Relaxed point defects in Zn2CdSe3 (Cc)

Each is one defect in a periodic cell, named by the atoms that it adds and removes. Nearby atoms may have rearranged, and its site needn't be the most stable one. Unless it was free, the lattice is the bulk crystal's, which may come from another functional.

One Cd vacancy (Cd9Se30Zn20), relaxed in r2SCAN+rVV10:
59
Lattice="-9.4027 0 6.6633 -8.3066 -6.1577 -6.6784 16.6132 0 13.3568" pbc="T T T"
Cd -5.925 -5.079 -3.328
Se -3.436 -5.157 -2.46
Se -10.51 -5.134 -2.477
Zn -10.624 -5.118 -0.013
Zn -3.414 -5.139 0.02
Zn -0.064 -3.104 0.036
Zn -7.072 -3.046 0.006
Se -1.081 -5.204 0.6
Se -15.389 -4.999 0.711
Se -8.317 -5.008 0.787
Se -4.763 -3.239 0.869
Se -1.063 -1.009 0.878
Cd -1.138 -5.12 3.193
Zn -4.702 -3.151 3.332
Zn -11.781 -3.134 3.318
Zn 2.379 -3.143 3.334
Zn -1.171 -1.027 3.331
Cd -8.315 -5.206 3.445
Se -5.904 -1.154 4.08
Se 1.156 -1.151 4.075
Se -5.779 -5.155 4.233
Se 1.31 -5.157 4.228
Se -9.49 -2.95 4.209
Se -2.389 -2.978 4.184
Se 4.673 -2.932 4.218
Zn -5.921 -5.226 6.713
Zn 1.229 -5.111 6.687
Zn 8.262 -5.068 6.721
Zn -2.321 -3.042 6.652
Zn 4.877 -3.007 6.694
Cd -5.854 -1.069 6.721
Cd 1.229 -1.058 6.704
Se -3.561 -5.014 7.397
Se 3.565 -4.979 7.401
Se -7.118 -3.221 7.54
Se 7.172 -3.055 7.468
Se -0.04 -3.203 7.587
Se -3.347 -1.007 7.572
Se 3.723 -0.997 7.551
Zn 7.162 -3.113 9.898
Zn 10.668 -1.021 9.922
Cd -3.474 -5.086 10.03
Cd 3.602 -5.075 10.031
Zn 3.605 -1.016 10.008
Zn 0.004 -3.058 10.079
Zn -3.385 -1.03 10.057
Se 5.937 -1.151 10.729
Se 12.988 -1.153 10.727
Se -0.989 -5.159 10.908
Se 2.345 -2.932 10.891
Se 9.431 -2.934 10.9
Se -1.186 -1.184 11.031
Zn 2.377 -2.933 13.376
Cd 6.002 -1.062 13.355
Cd 13.06 -1.062 13.359
Se 4.716 -3.204 14.208
Se 1.171 -1.003 14.167
Se 8.492 -1.004 14.248
Zn 8.377 -1.032 16.711
